Relaxed surfaces of NaScTi15O32 (Pm)

Miller indices refer to the conventional cell with roughly a = 12.3 Å, b = 7.6 Å, c = 6.6 Å, beta = 107.0°. A slab's termination, or an adsorbate's site, needn't be the most stable one. Unless it was free, the lattice is the bulk crystal's, which may come from another functional.

A (001) slab (2 Na, 64 O, 2 Sc and 30 Ti atoms), relaxed in r2SCAN with the first 40 atoms held:
98
Lattice="7.5296 0 0 0 12.2594 0 0 0 25.8389" pbc="T T F"
Ti 1.897 1.871 11.58
Ti 5.632 1.871 11.58
O 1.899 3.849 11.631
O 5.63 3.849 11.631
Ti 0 4.314 11.628
Ti 3.765 4.361 11.621
Sc 0 7.97 11.605
Ti 3.765 8.007 11.57
O 0 10.131 11.622
O 3.765 10.061 11.585
Ti 1.89 10.46 11.641
Ti 5.64 10.46 11.641
O 0 2.167 11.948
O 3.765 2.222 11.96
O 1.954 8.436 12.022
O 5.576 8.436 12.022
O 1.891 0.015 12.119
O 5.639 0.015 12.119
O 0 6.024 12.099
O 3.765 6.149 12.096
O 0 4.138 13.72
O 3.765 4.209 13.733
O 1.853 10.354 13.771
O 5.677 10.354 13.771
O 1.892 1.974 13.879
O 5.638 1.974 13.879
O 0 8.114 13.905
O 3.765 8.123 13.937
O 0 0.304 14.212
Ti 0 5.965 14.244
Ti 3.765 6.005 14.24
O 1.905 6.488 14.176
O 5.625 6.488 14.176
Ti 1.895 12.153 14.213
Ti 5.635 12.153 14.213
O 3.765 0.345 14.259
Ti 0 2.35 14.288
Ti 3.765 2.378 14.29
Ti 1.894 8.456 14.27
Ti 5.635 8.456 14.27
O 0 6.084 7.435
O 1.822 0.006 7.52
O 5.708 0.006 7.52
O 3.765 6.127 7.508
O 1.917 8.392 7.646
O 5.613 8.392 7.646
O 0 2.206 7.715
O 3.765 2.197 7.75
O 1.898 3.832 7.659
O 5.632 3.832 7.659
O 0 10.015 7.673
O 3.765 10.036 7.683
Ti 0 7.889 7.948
Ti 1.888 1.784 7.992
Ti 5.641 1.784 7.992
Ti 0 4.343 8.008
Ti 3.765 4.341 8.018
Ti 3.765 7.901 7.987
Ti 1.896 10.438 7.999
Ti 5.634 10.438 7.999
O 0 7.769 9.654
Na 0 12.174 9.719
O 1.797 1.58 9.811
O 5.733 1.58 9.811
O 0 4.425 9.766
O 3.765 4.462 9.782
O 3.765 7.809 9.8
O 1.827 10.639 9.769
O 5.703 10.639 9.769
O 0 2.557 16.031
O 3.765 2.578 16.038
O 0 5.808 15.98
O 1.772 8.746 16.032
O 5.758 8.746 16.032
O 3.765 5.892 16.063
Na 0 10.388 16.146
O 1.816 11.955 16.071
O 5.713 11.955 16.071
Ti 3.765 6.016 17.85
Ti 1.903 12.137 17.849
Ti 5.627 12.137 17.849
Ti 0 2.389 17.868
Ti 3.765 2.442 17.856
Sc 0 5.964 17.936
Ti 1.891 8.556 17.858
Ti 5.639 8.556 17.858
O 3.765 8.24 18.014
O 1.913 1.926 18.132
O 5.617 1.926 18.132
O 0 8.167 18.115
O 0 0.304 18.191
O 3.765 0.295 18.175
O 3.765 4.195 18.335
O 1.987 6.554 18.283
O 5.542 6.554 18.283
O 1.821 10.343 18.344
O 5.708 10.343 18.344
O 0 4.015 18.499
